Relaxed structures: Sr2Bi2O2Se3

Biaxial strain was applied to Sr2Bi2O2Se3 in the (001) plane. Positive strain is tensile. Indices refer to the conventional cell of the ordered crystal (C2/m). The atoms and the rest of the lattice relaxed, so that the only stress is the imposed one.

Sr2Bi2O2Se3 (C2/m), -3% biaxial strain in the (001) plane, relaxed in HSE06 (VASP):
{"group": "C2/m", "cell": {"a": 13.189, "b": 3.971, "c": 9.634, "beta": 121.88}, "sites": [["Bi", "4i", 0.1945, 0.5, 0.1394], ["O", "4i", 0.1886, 0.5, 0.3499], ["Se", "2a", 0, 0, 0], ["Se", "4i", 0.1236, 0.5, 0.7109], ["Sr", "4i", 0.1052, 0, 0.3992]]}

Sr2Bi2O2Se3 (C2/m), -3% biaxial strain in the (001) plane, relaxed in PBEsol (VASP):
{"group": "C2/m", "cell": {"a": 13.061, "b": 3.947, "c": 9.447, "beta": 121.56}, "sites": [["Bi", "4i", 0.1938, 0.5, 0.1333], ["O", "4i", 0.1888, 0.5, 0.3513], ["Se", "2a", 0, 0, 0], ["Se", "4i", 0.1212, 0.5, 0.713], ["Sr", "4i", 0.1058, 0, 0.4005]]}

Sr2Bi2O2Se3 (C2/m), -3% biaxial strain in the (001) plane, relaxed in r2SCAN (VASP):
{"group": "C2/m", "cell": {"a": 13.168, "b": 3.979, "c": 9.607, "beta": 121.55}, "sites": [["Bi", "4i", 0.1946, 0.5, 0.1382], ["O", "4i", 0.1887, 0.5, 0.3507], ["Se", "2a", 0, 0, 0], ["Se", "4i", 0.1225, 0.5, 0.7106], ["Sr", "4i", 0.1051, 0, 0.3999]]}

Sr2Bi2O2Se3 (C2/m), -1.5% biaxial strain in the (001) plane, relaxed in HSE06 (VASP):
{"group": "C2/m", "cell": {"a": 13.394, "b": 4.032, "c": 9.628, "beta": 122.77}, "sites": [["Bi", "4i", 0.1928, 0.5, 0.1387], ["O", "4i", 0.1881, 0.5, 0.3505], ["Se", "2a", 0, 0, 0], ["Se", "4i", 0.1266, 0.5, 0.7131], ["Sr", "4i", 0.1058, 0, 0.3976]]}

Sr2Bi2O2Se3 (C2/m), -1.5% biaxial strain in the (001) plane, relaxed in PBEsol (VASP):
{"group": "C2/m", "cell": {"a": 13.262, "b": 4.008, "c": 9.446, "beta": 122.5}, "sites": [["Bi", "4i", 0.1919, 0.5, 0.1327], ["O", "4i", 0.188, 0.5, 0.3519], ["Se", "2a", 0, 0, 0], ["Se", "4i", 0.124, 0.5, 0.7154], ["Sr", "4i", 0.1064, 0, 0.399]]}

Sr2Bi2O2Se3 (C2/m), -1.5% biaxial strain in the (001) plane, relaxed in r2SCAN (VASP):
{"group": "C2/m", "cell": {"a": 13.372, "b": 4.041, "c": 9.6, "beta": 122.45}, "sites": [["Bi", "4i", 0.1929, 0.5, 0.1377], ["O", "4i", 0.1881, 0.5, 0.3514], ["Se", "2a", 0, 0, 0], ["Se", "4i", 0.1253, 0.5, 0.7128], ["Sr", "4i", 0.1056, 0, 0.3984]]}

Sr2Bi2O2Se3 (C2/m), +1.5% biaxial strain in the (001) plane, relaxed in HSE06 (VASP):
{"group": "C2/m", "cell": {"a": 13.802, "b": 4.155, "c": 9.607, "beta": 124.14}, "sites": [["Bi", "4i", 0.1892, 0.5, 0.1368], ["O", "4i", 0.1864, 0.5, 0.3511], ["Se", "2a", 0, 0, 0], ["Se", "4i", 0.1342, 0.5, 0.7168], ["Sr", "4i", 0.1087, 0, 0.3968]]}

Sr2Bi2O2Se3 (C2/m), +1.5% biaxial strain in the (001) plane, relaxed in PBEsol (VASP):
{"group": "C2/m", "cell": {"a": 13.666, "b": 4.13, "c": 9.43, "beta": 123.99}, "sites": [["Bi", "4i", 0.1879, 0.5, 0.1305], ["O", "4i", 0.186, 0.5, 0.3525], ["Se", "2a", 0, 0, 0], ["Se", "4i", 0.1312, 0.5, 0.7198], ["Sr", "4i", 0.1089, 0, 0.3984]]}

Sr2Bi2O2Se3 (C2/m), +1.5% biaxial strain in the (001) plane, relaxed in r2SCAN (VASP):
{"group": "C2/m", "cell": {"a": 13.779, "b": 4.164, "c": 9.58, "beta": 123.9}, "sites": [["Bi", "4i", 0.1892, 0.5, 0.1359], ["O", "4i", 0.1864, 0.5, 0.3521], ["Se", "2a", 0, 0, 0], ["Se", "4i", 0.1324, 0.5, 0.7165], ["Sr", "4i", 0.1081, 0, 0.3974]]}

Sr2Bi2O2Se3 (C2/m), +3% biaxial strain in the (001) plane, relaxed in HSE06 (VASP):
{"group": "C2/m", "cell": {"a": 14.006, "b": 4.216, "c": 9.583, "beta": 124.6}, "sites": [["Bi", "4i", 0.187, 0.5, 0.1354], ["O", "4i", 0.1852, 0.5, 0.3511], ["Se", "2a", 0, 0, 0], ["Se", "4i", 0.1392, 0.5, 0.7184], ["Sr", "4i", 0.1111, 0, 0.3976]]}

Sr2Bi2O2Se3 (C2/m), +3% biaxial strain in the (001) plane, relaxed in PBEsol (VASP):
{"group": "C2/m", "cell": {"a": 13.868, "b": 4.191, "c": 9.409, "beta": 124.51}, "sites": [["Bi", "4i", 0.1857, 0.5, 0.1289], ["O", "4i", 0.1848, 0.5, 0.3526], ["Se", "2a", 0, 0, 0], ["Se", "4i", 0.1359, 0.5, 0.7218], ["Sr", "4i", 0.1111, 0, 0.3992]]}

Sr2Bi2O2Se3 (C2/m), +3% biaxial strain in the (001) plane, relaxed in r2SCAN (VASP):
{"group": "C2/m", "cell": {"a": 13.983, "b": 4.226, "c": 9.561, "beta": 124.43}, "sites": [["Bi", "4i", 0.1872, 0.5, 0.1345], ["O", "4i", 0.1853, 0.5, 0.3522], ["Se", "2a", 0, 0, 0], ["Se", "4i", 0.137, 0.5, 0.718], ["Sr", "4i", 0.1102, 0, 0.398]]}

Sr2Bi2O2Se3 (C2/m), +3% biaxial strain in the (001) plane, other dimensions held, relaxed in HSE06 (VASP):
{"group": "C2/m", "cell": {"a": 14.006, "b": 4.216, "c": 9.706, "beta": 124.29}, "sites": [["Bi", "4i", 0.1884, 0.5, 0.1393], ["O", "4i", 0.1857, 0.5, 0.3517], ["Se", "2a", 0, 0, 0], ["Se", "4i", 0.1389, 0.5, 0.7163], ["Sr", "4i", 0.1112, 0, 0.397]]}

Sr2Bi2O2Se3 (C2/m), +3% biaxial strain in the (001) plane, other dimensions held, relaxed in PBEsol (VASP):
{"group": "C2/m", "cell": {"a": 13.868, "b": 4.191, "c": 9.526, "beta": 124.09}, "sites": [["Bi", "4i", 0.1871, 0.5, 0.1325], ["O", "4i", 0.1857, 0.5, 0.3532], ["Se", "2a", 0, 0, 0], ["Se", "4i", 0.1358, 0.5, 0.7214], ["Sr", "4i", 0.1113, 0, 0.3983]]}

Sr2Bi2O2Se3 (C2/m), +3% biaxial strain in the (001) plane, other dimensions held, relaxed in r2SCAN (VASP):
{"group": "C2/m", "cell": {"a": 13.983, "b": 4.226, "c": 9.68, "beta": 124.02}, "sites": [["Bi", "4i", 0.1885, 0.5, 0.1383], ["O", "4i", 0.1859, 0.5, 0.3528], ["Se", "2a", 0, 0, 0], ["Se", "4i", 0.1367, 0.5, 0.7165], ["Sr", "4i", 0.1104, 0, 0.3975]]}
